Relaxed surfaces of Ti2SiN (P63/mmc)

Miller indices refer to the conventional cell with roughly a = 3.0 Å, c = 12.7 Å. A slab's termination, or an adsorbate's site, needn't be the most stable one. Unless it was free, the lattice is the bulk crystal's, which may come from another functional.

A (0001) slab with H added as an adsorbate (HN8Si8Ti16), relaxed in RPBE with the first 16 atoms held:
33
Lattice="6.0061 0 0 -3.003 5.2014 0 0 0 25.5842" pbc="T T F"
Si 0 1.734 5.981
Si 3.003 1.734 5.981
Si -1.502 4.335 5.981
Si 1.502 4.335 5.981
Ti 1.502 0.867 8.163
Ti 4.505 0.867 8.163
Ti 0 3.468 8.163
Ti 3.003 3.468 8.163
N 0 0 9.331
N 3.003 0 9.331
N -1.502 2.601 9.331
N 1.502 2.601 9.331
Ti 0 1.734 10.523
Ti 3.003 1.734 10.523
Ti -1.502 4.335 10.523
Ti 1.502 4.335 10.523
Si 1.504 0.874 12.557
Si 4.507 0.868 12.556
Si 0.007 3.466 12.557
Si 3.001 3.466 12.557
Ti 0.01 1.739 14.612
Ti 3.003 1.739 14.612
Ti -1.497 4.337 14.603
Ti 1.506 4.331 14.612
N 0.004 0.003 15.816
N 3.009 0.003 15.816
N -1.497 2.602 15.816
N 1.506 2.603 15.798
Ti 1.506 0.867 16.936
Ti 4.509 0.87 16.934
Ti 0.003 3.472 16.936
Ti 3.01 3.472 16.936
H -1.496 4.338 17.95

A (0001) slab with H added as an adsorbate (HN8Si8Ti16), relaxed in RPBE with the first 16 atoms held:
33
Lattice="6.0061 0 0 -3.003 5.2014 0 0 0 25.5842" pbc="T T F"
Si 0 1.734 5.981
Si 3.003 1.734 5.981
Si -1.502 4.335 5.981
Si 1.502 4.335 5.981
Ti 1.502 0.867 8.163
Ti 4.505 0.867 8.163
Ti 0 3.468 8.163
Ti 3.003 3.468 8.163
N 0 0 9.331
N 3.003 0 9.331
N -1.502 2.601 9.331
N 1.502 2.601 9.331
Ti 0 1.734 10.523
Ti 3.003 1.734 10.523
Ti -1.502 4.335 10.523
Ti 1.502 4.335 10.523
Si 1.509 0.871 12.557
Si 4.497 0.871 12.557
Si 0 3.468 12.556
Si 3.003 3.459 12.557
Ti 0 1.741 14.597
Ti 3.003 1.734 14.627
Ti -1.496 4.331 14.597
Ti 1.496 4.331 14.597
N 0 0 15.738
N 3.003 0.005 15.83
N 1.506 2.598 15.83
N 4.5 2.598 15.83
Ti 0 3.468 16.913
Ti 1.457 0.841 16.954
Ti 4.549 0.841 16.954
Ti 3.003 3.519 16.954
H 0 0 18.112

A (0001) slab with H added as an adsorbate (HN8Si8Ti16), relaxed in RPBE with the first 16 atoms held:
33
Lattice="6.0061 0 0 -3.003 5.2014 0 0 0 25.5842" pbc="T T F"
Ti 1.502 0.867 6.15
Ti 4.505 0.867 6.15
Ti 0 3.468 6.15
Ti 3.003 3.468 6.15
N 0 0 7.269
N 3.003 0 7.269
N -1.502 2.601 7.269
N 1.502 2.601 7.269
Ti 0 1.734 8.472
Ti 3.003 1.734 8.472
Ti -1.502 4.335 8.472
Ti 1.502 4.335 8.472
Si 1.502 0.867 10.523
Si 4.505 0.867 10.523
Si 0 3.468 10.523
Si 3.003 3.468 10.523
Ti 3.011 1.719 12.544
Ti -1.484 4.335 12.544
Ti -0.006 1.737 12.566
Ti 1.488 4.342 12.553
N -0.008 0.018 13.745
N 1.482 2.599 13.745
N -1.481 2.589 13.768
N 0.01 5.196 13.776
Ti 3.008 3.465 14.785
Ti 1.514 0.86 14.912
Ti 4.492 0.863 15.033
Ti -0.003 3.48 15.033
Si 2.904 1.955 17.008
Si 1.751 4.19 17.007
Si -1.743 4.309 17.008
Si 0.309 1.555 17.085
H 0.021 1.722 18.534
